Relaxed point defects in Ag3Cu3P2S8 (P1)

Each is one defect in a periodic cell, named by the atoms that it adds and removes. Nearby atoms may have rearranged, and its site needn't be the most stable one. Unless it was free, the lattice is the bulk crystal's, which may come from another functional.

Ta in place of one Ag atom (Ag11Cu12P8S32Ta, charge -4), loosely relaxed in r2SCAN:
64
Lattice="6.2533 -6.3033 7.7084 -6.1558 6.42 7.7004 -6.269 -6.31 7.7058" pbc="T T T"
S -0.858 -1.374 2.231
P -0.086 -0.113 3.751
S -0.893 -1.095 5.45
Ag 0.216 -3.419 5.625
Cu -3.15 -0.917 5.686
S -3.842 -3.196 6
S 2.622 -3.122 6.14
S -3.998 3.212 6.071
Ag 0.132 -0.078 7.485
S 2.569 -6.191 7.624
S -3.702 0.257 7.584
P -3.018 2.296 7.709
P 3.181 -4.196 7.802
P -3.24 -4.055 7.777
S -1.191 -3.82 7.761
S -3.936 -5.999 7.961
Ag 0.129 -6.006 7.99
S -4.092 3.25 9.278
S 2.344 -3.231 9.415
S -3.957 -3.057 9.43
Cu -2.984 -0.966 9.425
Cu 3.135 -7.438 9.527
Cu -6.226 -3.067 9.538
S -6.937 -0.899 9.524
Cu 0.08 -3.359 9.601
Cu -3.17 -7.44 9.685
S -0.892 -7.568 9.835
S -0.697 -1.162 9.764
Cu -6.281 2.86 9.792
S -3.963 0.169 11.108
S -0.777 -4.611 11.311
P -5.986 -0.381 11.335
P 0.006 -0.117 11.414
S 1.975 -6.728 11.452
P -0.122 -6.56 11.475
S -7.286 -3.566 11.523
S -6.794 1.563 11.549
Ag -3.014 2.52 11.47
S -4.252 -7.01 11.646
Ag -3.378 -4.675 11.559
Ag 2.896 -4.411 11.725
Ag -9.266 1.756 11.653
S -3.911 -2.624 12.912
S -0.877 -0.844 13.119
Cu -3.132 -0.521 13.121
S -0.886 -7.288 13.225
Ta -6.201 -2.486 13.17
Ag -0.088 -9.743 13.371
Ag -0.194 -3.396 13.408
Cu -3.178 -7.067 13.632
Cu -9.687 -0.891 13.842
S -7.443 -0.75 14.016
S -6.213 -3.858 15.013
Ag 0.086 -5.924 15.181
P -3.318 -4.097 15.465
Ag -0.034 -0.262 15.457
S -1.033 -10.503 15.613
S -1.212 -3.829 15.594
S -3.615 -6.225 15.656
Cu -6.003 -3.109 17.136
S -3.755 -3.193 17.36
Cu -2.955 -7.262 17.545
S -6.783 -4.454 18.872
S -4.205 -6.783 19.37

Ta in place of one Ag atom (Ag11Cu12P8S32Ta, charge -3, atomic moments summing to 0.7 μB), loosely relaxed in r2SCAN:
64
Lattice="6.2533 -6.3033 7.7084 -6.1558 6.42 7.7004 -6.269 -6.31 7.7058" pbc="T T T"
S -0.859 -1.347 2.242
P -0.117 -0.072 3.779
S -0.884 -1.082 5.474
Ag 0.13 -3.424 5.635
Cu -3.146 -0.945 5.669
S -3.848 -3.209 5.997
S 2.552 -3.144 6.101
S -3.923 3.215 6.085
S 2.535 -6.172 7.632
S -3.655 0.249 7.589
P -3.084 2.279 7.74
P 3.136 -4.181 7.783
P -3.262 -4.067 7.78
S -1.22 -3.82 7.786
S -3.99 -6 7.966
Ag 0.107 -6.012 8.124
S 2.301 -3.221 9.399
S -4.004 -3.038 9.41
Cu -2.973 -0.975 9.447
S -4.052 3.25 9.352
Cu 3.138 -7.427 9.52
Cu -6.268 -3.037 9.489
S -6.974 -0.872 9.481
Cu 0.039 -3.383 9.637
Cu -3.204 -7.399 9.691
S -0.696 -1.169 9.749
Cu -6.255 2.921 9.839
S -0.927 -7.593 9.875
S -4.009 0.111 11.119
P -6.056 -0.378 11.303
S -0.813 -4.616 11.35
P -0.006 -0.134 11.406
S 1.946 -6.774 11.455
P -0.154 -6.571 11.499
S -7.387 -3.475 11.459
S -6.832 1.578 11.525
Ag -2.943 2.407 11.514
S -4.269 -6.888 11.642
Ag -3.436 -4.521 11.556
Ag -9.319 1.765 11.574
Ag 2.877 -4.493 11.712
S -4.102 -2.603 13.074
S -0.912 -0.87 13.107
Cu -3.166 -0.554 13.117
S -0.921 -7.318 13.236
Ta -6.387 -2.4 13.162
Ag -0.089 -9.761 13.356
Ag -0.124 -3.361 13.381
Cu -3.222 -7.156 13.637
Cu -9.671 -0.872 13.841
S -7.454 -0.575 13.994
S -6.676 -3.842 15.007
Ag 0.127 -5.994 15.111
Ag -6.102 -6.298 15.189
P -3.174 -4.122 15.428
Ag -0.099 -0.228 15.446
S -1.078 -10.482 15.58
S -3.619 -6.201 15.636
S -1.098 -3.848 15.6
Cu -5.996 -3.115 16.994
S -3.768 -3.186 17.249
Cu -3.006 -7.309 17.511
S -6.736 -4.462 18.846
S -4.225 -6.796 19.375

Ta in place of one Ag atom (Ag11Cu12P8S32Ta, charge -1, atomic moments summing to 0.7 μB), loosely relaxed in r2SCAN:
64
Lattice="6.2533 -6.3033 7.7084 -6.1558 6.42 7.7004 -6.269 -6.31 7.7058" pbc="T T T"
P -0.01 -0.155 3.841
Ag -0.118 -3.227 5.56
S -0.795 -0.775 5.673
Cu -3.057 -0.643 5.706
S -3.664 3 5.885
S 2.339 -3.077 5.971
S -3.599 -2.874 5.993
Ag -0.231 -6.213 7.686
S 2.239 -5.976 7.667
P 3.095 -4.01 7.702
P -3.133 -3.915 7.732
Ag -6.168 -0.218 7.731
S -3.693 0.27 7.702
P -3.123 2.263 7.723
S -1.072 -3.845 7.817
S -7.214 5.15 9.11
Cu 2.93 -7.302 9.381
S 2.136 -3.074 9.366
S -3.814 -2.866 9.415
Cu -6.236 3.107 9.363
S -3.978 3.099 9.421
Cu -6.027 -3.246 9.709
Cu -0.073 -3.214 9.704
Cu -3.155 -0.688 9.684
Cu -3.236 -7.525 9.885
S -0.919 -7.439 9.884
S -7.156 -1.192 9.86
S -0.897 -1.057 9.915
Ag 3.249 -4.597 11.047
S -6.933 1.913 11.236
S -6.837 -4.432 11.433
Ag -3.124 -4.226 11.412
P -0.05 -0.007 11.445
S 2.005 -6.757 11.471
P -0.078 -6.479 11.53
S -0.609 -4.501 11.499
P -6.414 -0.067 11.463
S -4.34 -0.333 11.602
Ag -3.197 1.948 11.647
S -4.153 -6.491 11.67
S -0.87 -7.36 13.226
S -7.293 -0.773 13.176
Ag 0.231 -9.67 13.314
S -0.964 -0.854 13.251
Ag -6.232 -3.086 13.44
Ag 0.134 -3.106 13.528
Cu -9.65 -1.007 13.462
Cu -3.142 -7.247 13.558
Cu -3.285 -0.825 13.627
S -3.74 -3.091 13.706
Ta 0.241 -0.105 15.208
S -3.775 -6.084 15.432
S -1.106 -4.243 15.394
P -3.145 -4.111 15.403
S -0.231 -10.698 15.531
S -7.353 -3.875 15.534
S -9.992 -0.234 15.521
Ag -6.257 -6.187 15.573
S -3.927 -3.1 17.059
Cu -3.178 -7.323 17.313
Cu -6.182 -3.106 17.311
S -6.934 -4.382 19.075
S -4.256 -6.534 19.218
Ag -3.212 -4.195 19.32

Ta in place of one Ag atom (Ag11Cu12P8S32Ta, charge +1, atomic moments summing to 0.7 μB), loosely relaxed in r2SCAN:
64
Lattice="6.2533 -6.3033 7.7084 -6.1558 6.42 7.7004 -6.269 -6.31 7.7058" pbc="T T T"
S -0.894 -1.049 2.156
P -0.078 -0.254 3.851
S -0.955 -0.959 5.547
Ag 0.053 -3.337 5.778
Cu -3.248 -0.855 5.792
S -3.797 -3.137 6.024
S 2.502 -3.123 6.058
S -3.674 3.204 6.072
Ag -0.007 -6.314 7.727
S 2.506 -6.125 7.668
P -3.192 -4.096 7.741
S -3.797 0.261 7.706
S -3.779 -6.1 7.784
P 3.095 -4.115 7.766
S -1.14 -4.033 7.848
P -3.077 2.236 7.858
S 2.27 -3.175 9.417
S -3.988 -3.116 9.381
S -4.042 3.29 9.406
Cu -3.128 -0.977 9.517
Cu 3.056 -7.321 9.562
Cu -6.264 3.262 9.63
Cu -3.179 -7.36 9.664
Cu -0.004 -3.236 9.654
Cu -6.267 -3.146 9.699
S -0.887 -7.516 9.834
S -0.833 -1.102 9.774
S -7.09 -1.035 9.82
S -4.203 -0.046 11.323
P -6.245 0.061 11.35
S -6.957 -4.474 11.418
Ag -3.177 -4.458 11.442
S -0.683 -4.52 11.418
P -0.072 -0.104 11.434
S -6.937 1.958 11.395
S 1.96 -6.701 11.51
P -0.121 -6.497 11.489
Ag -3.06 2.22 11.512
S -4.284 -6.734 11.61
Ag 2.984 -4.37 11.627
S -0.935 -0.89 13.137
S -0.948 -7.335 13.168
Ta -6.271 -3.033 13.199
S -4.039 -2.8 13.19
S -7.152 -0.817 13.188
Cu -3.198 -0.617 13.291
Ag -0.012 -9.734 13.405
Ag 0.114 -3.238 13.451
Cu -3.217 -7.163 13.597
Cu -9.484 -0.871 13.606
Ag -0.003 -6.278 15.242
S -6.661 -3.801 15.244
Ag -6.142 -6.308 15.36
P -3.057 -4.079 15.508
S -1.123 -10.301 15.594
S -3.63 -6.109 15.556
S -0.987 -3.972 15.557
S -3.719 -3.109 17.242
Cu -5.967 -3.131 17.261
Cu -3.13 -7.342 17.415
S -6.837 -4.432 18.96
S -4.273 -6.705 19.281
Ag -3.196 -4.432 19.381
Ag -6.15 -6.131 22.893

Ta in place of one Ag atom (Ag11Cu12P8S32Ta, charge +3, atomic moments summing to 0.7 μB), relaxed in r2SCAN:
64
Lattice="6.2533 -6.3033 7.7084 -6.1558 6.42 7.7004 -6.269 -6.31 7.7058" pbc="T T T"
S -0.842 -1.061 2.164
P -0.028 -0.232 3.848
S -0.889 -0.924 5.558
Ag 0.04 -3.321 5.77
Cu -3.181 -0.896 5.802
S -3.378 3.222 5.942
S 2.516 -3.157 5.989
S -3.762 -3.139 6.009
Ag -0.008 -6.305 7.739
S 2.504 -6.158 7.669
P -3.178 -4.098 7.739
P 3.101 -4.141 7.705
S -3.647 0.296 7.711
S -3.803 -6.091 7.777
S -1.131 -4.038 7.84
P -3.076 2.263 7.757
S 2.238 -3.13 9.309
S -3.889 3.292 9.333
S -3.998 -3.105 9.373
Cu 3.094 -7.299 9.598
Cu -3.078 -0.997 9.554
Cu -6.178 3.24 9.573
Cu -3.148 -7.28 9.666
Cu -0.02 -3.27 9.661
Cu -6.291 -3.144 9.682
S -0.804 -1.12 9.772
S -7.065 -1.013 9.754
S -0.869 -7.498 9.87
Ag 2.955 -4.445 11.315
P -6.217 0.042 11.307
S -6.87 1.96 11.349
S -0.677 -4.512 11.449
S -6.976 -4.425 11.432
S -4.183 -0.17 11.389
S 1.978 -6.726 11.548
P -0.105 -6.49 11.527
Ag -3.188 -4.326 11.504
P -0.076 -0.151 11.458
Ag -3.058 2.093 11.498
S -4.234 -6.665 11.597
S -0.936 -1.022 13.129
S -7.155 -0.778 13.135
S -0.891 -7.317 13.23
Ag 0.355 -3.269 13.37
Ta -6.633 -3.094 13.377
S -4.378 -2.975 13.448
Cu -3.265 -0.867 13.364
Ag 0.026 -9.704 13.478
Cu -9.478 -0.739 13.541
Cu -3.171 -7.223 13.56
Ag 0.085 -6.168 15.266
Ag -6.125 -6.277 15.398
S -3.631 -6.085 15.484
P -3.049 -4.099 15.534
S -7.137 -3.909 15.538
S -1.014 -3.879 15.475
S -1.124 -10.358 15.603
S -3.799 -3.072 17.163
Cu -3.112 -7.338 17.349
Cu -6.038 -3.173 17.383
S -6.84 -4.474 19.083
S -4.256 -6.698 19.235
Ag -3.165 -4.406 19.313
Ag -6.17 -6.169 22.819

Mo in place of one Ag atom (Ag11Cu12MoP8S32, charge +3), relaxed in r2SCAN:
64
Lattice="6.2533 -6.3033 7.7084 -6.1558 6.42 7.7004 -6.269 -6.31 7.7058" pbc="T T T"
S -0.863 -1.05 2.181
P -0.036 -0.213 3.87
S -0.901 -0.951 5.557
Ag 0.073 -3.352 5.731
Cu -3.202 -0.888 5.797
S -3.769 -3.133 6.008
S 2.534 -3.148 6.004
S -3.705 3.239 5.966
Ag -0.018 -6.29 7.719
S -3.75 -6.104 7.729
S 2.496 -6.13 7.685
P -3.16 -4.099 7.725
P 3.12 -4.127 7.725
S -3.658 0.299 7.712
P -3.159 2.298 7.697
S -1.111 -4.014 7.816
S -3.976 -3.119 9.376
S 2.295 -3.134 9.354
S -3.906 3.28 9.356
Cu -3.163 -7.29 9.637
Cu 3.09 -7.273 9.602
Cu 0.04 -3.264 9.623
Cu -3.063 -0.99 9.553
Cu -6.195 3.235 9.591
Cu -6.273 -3.175 9.657
S -0.88 -7.494 9.849
S -7.099 -1.053 9.769
S -0.789 -1.125 9.786
P -6.252 -0.033 11.339
S -0.684 -4.527 11.367
S -4.211 -0.27 11.418
S -6.883 1.898 11.361
S 1.993 -6.68 11.535
P -0.094 -6.49 11.508
S -6.857 -4.365 11.517
Ag -3.174 -4.373 11.494
Ag 3.067 -4.374 11.462
P -0.057 -0.118 11.454
Ag -3.113 2.014 11.508
S -4.246 -6.692 11.581
S -0.881 -7.295 13.223
S -7.081 -0.948 13.198
S -0.909 -0.917 13.162
Ag 0.019 -9.7 13.421
Ag 0.081 -3.272 13.36
Mo -6.329 -3.127 13.39
Cu -3.203 -0.832 13.401
Cu -3.155 -7.219 13.54
Cu -9.409 -0.823 13.512
S -4.059 -3.061 13.643
Ag 0.072 -6.172 15.296
Ag -6.24 -6.225 15.396
S -3.709 -6.038 15.431
S -7.112 -3.83 15.367
P -3.119 -4.064 15.54
S -1.089 -3.875 15.497
S -1.097 -10.349 15.576
S -3.868 -3.043 17.15
Cu -3.151 -7.287 17.294
Cu -6.136 -3.181 17.28
S -6.868 -4.452 19.028
S -4.24 -6.663 19.221
Ag -3.166 -4.377 19.301
Ag -6.133 -6.192 22.964

Mo in place of one Ag atom (Ag11Cu12MoP8S32, charge +1), relaxed in r2SCAN:
64
Lattice="6.2533 -6.3033 7.7084 -6.1558 6.42 7.7004 -6.269 -6.31 7.7058" pbc="T T T"
S -0.872 -1.058 2.126
P -0.053 -0.207 3.818
S -0.897 -0.972 5.511
Ag 0.103 -3.368 5.748
Cu -3.193 -0.874 5.759
S -3.747 -3.134 6.001
S 2.554 -3.137 6.005
S -3.7 3.236 5.982
S -3.749 -6.102 7.705
S 2.489 -6.095 7.698
P -3.141 -4.102 7.724
P 3.116 -4.101 7.742
S -3.672 0.282 7.693
P -3.138 2.282 7.708
S -1.091 -4.06 7.821
S -3.944 -3.122 9.372
S 2.294 -3.113 9.376
S -3.925 3.265 9.354
Cu -3.064 -0.973 9.544
Cu -3.161 -7.322 9.605
Cu 3.073 -7.292 9.598
Cu 0.029 -3.205 9.606
Cu -6.212 3.234 9.554
Cu -6.234 -3.138 9.679
S -7.053 -1.018 9.735
S -0.877 -7.475 9.829
S -0.782 -1.076 9.77
S -0.731 -4.501 11.344
S -6.848 1.933 11.349
S -4.177 -0.278 11.428
P -6.236 -0.017 11.355
S -4.248 -6.675 11.534
S 1.969 -6.663 11.514
P -0.122 -6.458 11.474
S -6.886 -4.413 11.464
Ag 3.072 -4.368 11.485
P -0.039 -0.093 11.451
Ag -3.09 2.012 11.481
Ag -3.265 -4.26 11.656
S -7.059 -1.096 13.126
S -0.895 -0.905 13.145
S -0.904 -7.269 13.193
Ag 0.1 -3.27 13.327
Mo -6.337 -3.227 13.39
Cu -3.168 -0.758 13.425
Ag 0.032 -9.664 13.458
Cu -3.18 -7.178 13.505
Cu -9.345 -0.834 13.507
S -4.062 -2.949 13.726
Ag -6.205 -6.161 15.342
Ag 0.061 -6.148 15.274
Ag -6.201 0.036 15.279
S -3.696 -6.062 15.439
S -7.158 -3.844 15.425
P -3.144 -4.059 15.469
S -1.104 -3.859 15.459
S -1.103 -10.322 15.598
S -3.863 -3.068 17.139
Cu -3.099 -7.267 17.338
Cu -6.124 -3.16 17.293
S -6.836 -4.423 19.052
S -4.225 -6.666 19.241
Ag -3.121 -4.39 19.275
Ag -6.139 -6.161 22.951

Mo in place of one Ag atom (Ag11Cu12MoP8S32, charge -1, atomic moments summing to 1.6 μB), loosely relaxed in r2SCAN:
64
Lattice="6.2533 -6.3033 7.7084 -6.1558 6.42 7.7004 -6.269 -6.31 7.7058" pbc="T T T"
S -0.902 -1.083 2.155
P -0.089 -0.225 3.836
S -0.987 -0.96 5.527
Ag 0.084 -3.29 5.8
Cu -3.269 -0.871 5.811
S -3.817 -3.159 6.023
S 2.536 -3.168 6.063
S -3.759 3.213 6.084
Ag 0.126 -0.074 7.641
S 2.519 -6.183 7.67
P -3.203 -4.106 7.739
S -3.804 0.273 7.703
S -3.769 -6.12 7.765
P 3.108 -4.167 7.773
S -1.146 -4.071 7.829
P -2.972 2.25 7.822
S 2.286 -3.224 9.42
S -3.998 -3.132 9.381
S -4.062 3.267 9.354
Cu -3.161 -0.974 9.522
Cu 3.048 -7.356 9.586
Cu 0.012 -3.25 9.606
Cu -6.297 3.181 9.587
Cu -3.198 -7.385 9.667
Cu -6.284 -3.14 9.701
S -0.899 -7.52 9.821
S -0.861 -1.134 9.793
S -7.064 -0.998 9.788
Ag -3.162 -4.611 11.332
S -4.202 -0.037 11.348
S -0.67 -4.532 11.39
P -0.077 -0.123 11.436
P -6.256 0.027 11.382
S -6.908 1.944 11.435
Ag -3.084 2.251 11.441
S 1.962 -6.684 11.519
P -0.117 -6.503 11.478
S -6.975 -4.37 11.469
S -4.292 -6.825 11.624
Ag 2.994 -4.358 11.664
Ag -9.402 1.738 11.756
S -3.878 -2.891 13.034
Mo -6.078 -3.058 13.139
S -7.111 -0.917 13.135
S -0.926 -7.32 13.179
S -0.923 -0.857 13.159
Cu -3.199 -0.721 13.301
Ag -0.044 -9.753 13.376
Ag 0.023 -3.264 13.493
Cu -3.191 -7.175 13.603
Cu -9.405 -0.896 13.587
Ag -0.013 -6.07 15.236
S -6.112 -3.833 15.185
Ag 0.106 0.082 15.327
Ag -6.162 0.055 15.359
P -3.322 -4.045 15.545
S -1.195 -3.904 15.55
S -1.107 -10.336 15.596
S -3.617 -6.195 15.589
Cu -5.969 -3.088 17.318
Cu -3.099 -7.354 17.448
S -3.708 -3.147 17.453
S -6.86 -4.456 18.929
S -4.286 -6.781 19.287

Mo in place of one Ag atom (Ag11Cu12MoP8S32, charge -3), loosely relaxed in r2SCAN:
64
Lattice="6.2533 -6.3033 7.7084 -6.1558 6.42 7.7004 -6.269 -6.31 7.7058" pbc="T T T"
S -0.875 -1.447 2.22
P -0.144 -0.151 3.719
S -0.921 -1.067 5.458
Ag 0.17 -3.38 5.595
Cu -3.177 -0.903 5.672
S -3.835 -3.2 5.966
S -3.979 3.171 6.012
S 2.599 -3.131 6.093
Ag 0.073 -0.112 7.547
S 2.545 -6.17 7.624
S -3.726 0.256 7.577
P -3.233 -4.079 7.732
P -3.019 2.275 7.684
P 3.168 -4.183 7.768
S -1.18 -3.861 7.751
S -3.921 -6.02 7.935
Ag 0.095 -6.048 7.965
S -4.14 3.207 9.244
S 2.349 -3.21 9.396
S -3.972 -3.042 9.364
Cu -2.986 -0.957 9.395
Cu 3.126 -7.428 9.527
Cu -6.239 -3.068 9.475
S -6.972 -0.939 9.549
Cu 0.081 -3.344 9.591
Cu -6.349 2.76 9.743
S -0.938 -7.563 9.849
Cu -3.217 -7.54 9.756
S -0.717 -1.164 9.772
S -3.968 0.095 11.124
S -0.776 -4.588 11.298
S 1.971 -6.693 11.442
P -6 -0.424 11.363
P -0.006 -0.116 11.418
Ag -3.076 2.465 11.425
P -0.132 -6.539 11.474
Ag -3.376 -4.513 11.479
S -4.277 -6.848 11.627
Ag 3.01 -4.356 11.641
S -7.092 -3.594 11.564
S -6.826 1.514 11.582
Ag -9.286 1.806 11.57
S -3.911 -2.611 13.11
S -0.858 -0.857 13.127
Cu -3.098 -0.523 13.129
S -0.877 -7.267 13.237
Mo -6.157 -2.488 13.197
Ag -0.078 -9.714 13.371
Ag -0.167 -3.438 13.424
Cu -3.167 -7.126 13.591
Cu -9.717 -0.934 13.826
S -7.475 -0.878 14.045
S -6.118 -3.875 15
Ag 0.049 -5.868 15.261
P -3.466 -4.104 15.425
S -1.34 -3.802 15.523
Ag -0.017 -0.28 15.475
S -1.043 -10.537 15.585
S -3.664 -6.231 15.603
Cu -6.093 -3.129 17.154
S -3.843 -3.161 17.312
Cu -2.999 -7.278 17.496
S -6.832 -4.461 18.898
S -4.215 -6.746 19.342

Mo in place of one Ag atom (Ag11Cu12MoP8S32, charge -2, atomic moments summing to 0.9 μB), loosely relaxed in r2SCAN:
64
Lattice="6.2533 -6.3033 7.7084 -6.1558 6.42 7.7004 -6.269 -6.31 7.7058" pbc="T T T"
S -1.052 -1.246 1.521
P 0.004 -0.102 3.815
S -0.803 -0.804 5.589
Ag -0.063 -3.27 5.656
Cu -3.071 -0.643 5.722
S -3.702 2.995 5.873
S 2.4 -3.114 5.982
S -3.627 -2.833 5.992
Ag -0.262 -6.084 7.727
S 2.218 -6.006 7.672
P 3.165 -4.089 7.704
Ag -6.135 -0.196 7.715
S -3.666 0.276 7.72
P -3.137 2.274 7.709
S -6.155 -4.363 7.814
P -3.32 -3.952 7.775
S -1.192 -3.798 7.814
Ag -0.02 0.092 7.818
S 2.201 -3.094 9.343
Cu 2.96 -7.293 9.399
Cu -6.267 3.124 9.432
S -3.991 3.111 9.407
S -3.804 -2.764 9.48
Cu -0.024 -3.203 9.613
Cu -6.008 -3.183 9.746
Cu -3.074 -0.651 9.706
Cu -3.273 -7.437 9.755
S -0.949 -7.434 9.866
S -7.133 -1.154 9.857
S -0.838 -1.059 9.941
Ag 3.202 -4.563 11.144
S -6.924 1.917 11.283
S -0.617 -4.49 11.427
S -6.856 -4.404 11.424
Ag -3.141 -4.256 11.356
S 1.981 -6.748 11.458
P -0.099 -6.463 11.502
P -6.371 -0.053 11.474
P -0.002 -0.008 11.481
S -4.153 -6.521 11.639
S -4.299 -0.289 11.628
Ag -3.16 1.983 11.593
S -0.889 -7.307 13.217
S -7.215 -0.79 13.194
Ag 0.211 -9.615 13.269
S -0.932 -0.856 13.335
Ag -6.19 -3.117 13.449
Cu -9.482 -1.051 13.359
Ag 0.074 -3.172 13.474
Cu -3.161 -7.259 13.554
Cu -3.227 -0.832 13.63
S -3.71 -3.107 13.693
Mo 0.191 -0.129 15.287
S -3.79 -6.084 15.424
S -1.102 -4.225 15.432
P -3.141 -4.112 15.405
S -10.113 -0.346 15.387
S -7.36 -3.873 15.527
S -3.926 -3.103 17.057
Cu -3.152 -7.322 17.297
Cu -6.185 -3.096 17.301
S -6.907 -4.384 19.067
S -4.205 -6.516 19.197
Ag -3.213 -4.166 19.378

Mo in place of one Ag atom (Ag11Cu12MoP8S32, atomic moments summing to 0.8 μB), loosely relaxed in r2SCAN:
64
Lattice="6.2533 -6.3033 7.7084 -6.1558 6.42 7.7004 -6.269 -6.31 7.7058" pbc="T T T"
S -0.865 -1.207 2.045
P -0.029 -0.109 3.661
S -0.926 -0.907 5.394
Ag 0.114 -3.155 5.828
Cu -3.175 -0.857 5.755
S 2.582 -3.176 6.024
S -3.814 -3.109 6.044
S -3.76 3.249 6.001
Ag -0.02 -0.042 7.589
S 2.482 -6.104 7.745
S -3.671 0.282 7.694
P -3.087 2.307 7.733
S -3.793 -6.087 7.77
P -3.197 -4.087 7.752
P 3.123 -4.113 7.775
S -1.144 -4.022 7.82
S -4.005 -3.129 9.419
S 2.277 -3.131 9.4
S -3.996 3.243 9.358
Cu -3.15 -7.381 9.616
Cu 3.13 -7.331 9.603
Cu 0.007 -3.218 9.606
Cu -3.177 -0.957 9.584
Cu -6.244 3.107 9.599
Cu -6.294 -3.019 9.702
S -0.855 -7.514 9.819
S -0.864 -1.099 9.788
S -7.159 -0.894 9.781
Ag -3.222 -4.591 11.436
S -0.682 -4.525 11.371
P -0.11 -0.064 11.423
P -6.355 0.049 11.419
Ag -3.16 1.988 11.426
S 2.008 -6.673 11.498
P -0.083 -6.487 11.468
S -4.299 -0.325 11.513
S -6.872 2.003 11.461
S -4.225 -6.879 11.562
Ag 3.105 -4.352 11.566
S -6.911 -3.88 11.715
S -0.961 -0.821 13.141
S -0.867 -7.337 13.173
S -7.244 -0.764 13.214
Ag -0.025 -9.799 13.43
Ag 0.046 -3.168 13.37
Mo -6.057 -2.779 13.385
Cu -3.125 -7.205 13.531
Cu -3.28 -0.875 13.515
Cu -9.539 -0.813 13.549
S -3.706 -3.149 13.678
Ag 0.118 -6.267 15.233
S -6.801 -3.852 15.169
Ag 0.073 0.058 15.325
S -3.736 -6.077 15.418
Ag -6.187 0.094 15.383
P -3.061 -4.121 15.492
S -1.023 -4.003 15.474
S -1.094 -10.328 15.666
S -3.797 -3.106 17.132
Cu -6.056 -3.161 17.153
Cu -3.202 -7.253 17.323
S -6.888 -4.396 18.937
S -4.305 -6.636 19.234
Ag -3.164 -4.368 19.361

Mo in place of one Ag atom (Ag11Cu12MoP8S32, charge +2, atomic moments summing to 0.9 μB), loosely relaxed in r2SCAN:
64
Lattice="6.2533 -6.3033 7.7084 -6.1558 6.42 7.7004 -6.269 -6.31 7.7058" pbc="T T T"
S -0.865 -1.077 2.144
P -0.045 -0.22 3.825
S -0.901 -0.946 5.524
Ag 0.088 -3.334 5.738
Cu -3.196 -0.872 5.772
S -3.756 -3.126 6
S 2.546 -3.139 5.999
S -3.694 3.243 5.965
S -3.752 -6.095 7.718
S 2.496 -6.104 7.694
P -3.147 -4.097 7.718
P 3.118 -4.106 7.731
S -3.665 0.296 7.7
P -3.153 2.298 7.701
S -1.097 -4.037 7.813
S -3.956 -3.122 9.369
S 2.293 -3.122 9.364
S -3.913 3.276 9.358
Cu -3.066 -0.979 9.545
Cu -3.157 -7.304 9.614
Cu 3.084 -7.275 9.599
Cu 0.029 -3.213 9.606
Cu -6.197 3.211 9.588
Cu -6.251 -3.172 9.66
S -0.873 -7.483 9.835
S -7.08 -1.051 9.753
S -0.787 -1.085 9.77
P -6.236 -0.047 11.342
S -0.698 -4.502 11.351
S -4.189 -0.287 11.432
P -0.047 -0.096 11.447
S -6.864 1.888 11.374
S -4.25 -6.685 11.546
S 1.981 -6.661 11.521
P -0.108 -6.464 11.484
S -6.851 -4.393 11.494
Ag 3.087 -4.359 11.481
Ag -3.1 2.013 11.49
Ag -3.21 -4.319 11.576
S -0.902 -0.909 13.144
S -0.899 -7.273 13.2
S -7.096 -0.966 13.154
Ag 0.098 -3.266 13.345
Ag 0.029 -9.67 13.433
Mo -6.317 -3.137 13.378
Cu -3.18 -0.798 13.428
Cu -3.176 -7.192 13.511
Cu -9.398 -0.82 13.507
S -4.009 -3.027 13.682
Ag 0.063 -6.161 15.276
Ag -6.181 0.087 15.348
Ag -6.219 -6.19 15.357
S -3.704 -6.039 15.427
S -7.13 -3.837 15.37
P -3.128 -4.055 15.515
S -1.094 -3.865 15.478
S -1.096 -10.336 15.577
S -3.872 -3.044 17.143
Cu -3.133 -7.276 17.302
Cu -6.133 -3.172 17.271
S -6.85 -4.427 19.032
S -4.234 -6.661 19.222
Ag -3.147 -4.377 19.292
Ag -6.135 -6.172 22.942

Fe in place of one Ag atom (Ag11Cu12FeP8S32, charge +1, atomic moments summing to 3.7 μB), loosely relaxed in r2SCAN:
64
Lattice="6.2533 -6.3033 7.7084 -6.1558 6.42 7.7004 -6.269 -6.31 7.7058" pbc="T T T"
S -0.868 -1.077 2.177
P -0.049 -0.166 3.854
S -0.892 -0.942 5.548
Ag 0.082 -3.321 5.716
Cu -3.184 -0.882 5.787
S -3.722 3.233 5.94
S -3.747 -3.138 5.988
S 2.544 -3.144 5.988
S -3.758 -6.099 7.702
S 2.501 -6.105 7.698
P -3.146 -4.103 7.712
P 3.121 -4.108 7.719
S -3.672 0.294 7.704
P -3.134 2.299 7.663
S -1.098 -4.029 7.806
S -3.902 3.271 9.331
S -3.961 -3.132 9.364
S 2.298 -3.12 9.356
Cu -3.169 -7.3 9.601
Cu 3.09 -7.269 9.617
Cu 0.042 -3.216 9.595
Cu -3.105 -0.978 9.575
Cu -6.194 3.198 9.617
Cu -6.241 -3.212 9.659
S -7.081 -1.084 9.786
S -0.822 -1.108 9.819
S -0.886 -7.474 9.855
S -0.67 -4.497 11.353
Ag 3.119 -4.389 11.449
P -6.276 -0.103 11.417
S -6.872 1.852 11.386
S -4.249 -6.695 11.547
S 1.984 -6.677 11.538
P -0.102 -6.462 11.496
S -6.833 -4.423 11.511
S -4.211 -0.318 11.484
P -0.057 -0.1 11.472
Ag -3.13 1.992 11.46
Ag -3.179 -4.357 11.556
S -0.888 -7.255 13.224
S -7.084 -0.968 13.178
S -0.888 -0.895 13.183
Ag 0.037 -9.654 13.416
Ag 0.076 -3.274 13.377
Fe -6.278 -3.184 13.424
Cu -3.163 -7.185 13.505
Cu -3.177 -0.871 13.455
Cu -9.38 -0.833 13.49
S -3.919 -3.09 13.718
Ag 0.055 -6.142 15.339
Ag -6.236 -6.203 15.429
S -3.724 -6.039 15.428
S -7.264 -3.853 15.384
Ag -6.169 0.092 15.368
P -3.166 -4.041 15.479
S -1.125 -3.856 15.5
S -1.1 -10.325 15.558
S -3.923 -3.035 17.114
Cu -3.13 -7.264 17.307
Cu -6.182 -3.178 17.258
S -6.869 -4.436 19.045
S -4.244 -6.659 19.231
Ag -3.154 -4.369 19.224
Ag -6.155 -6.191 23.029
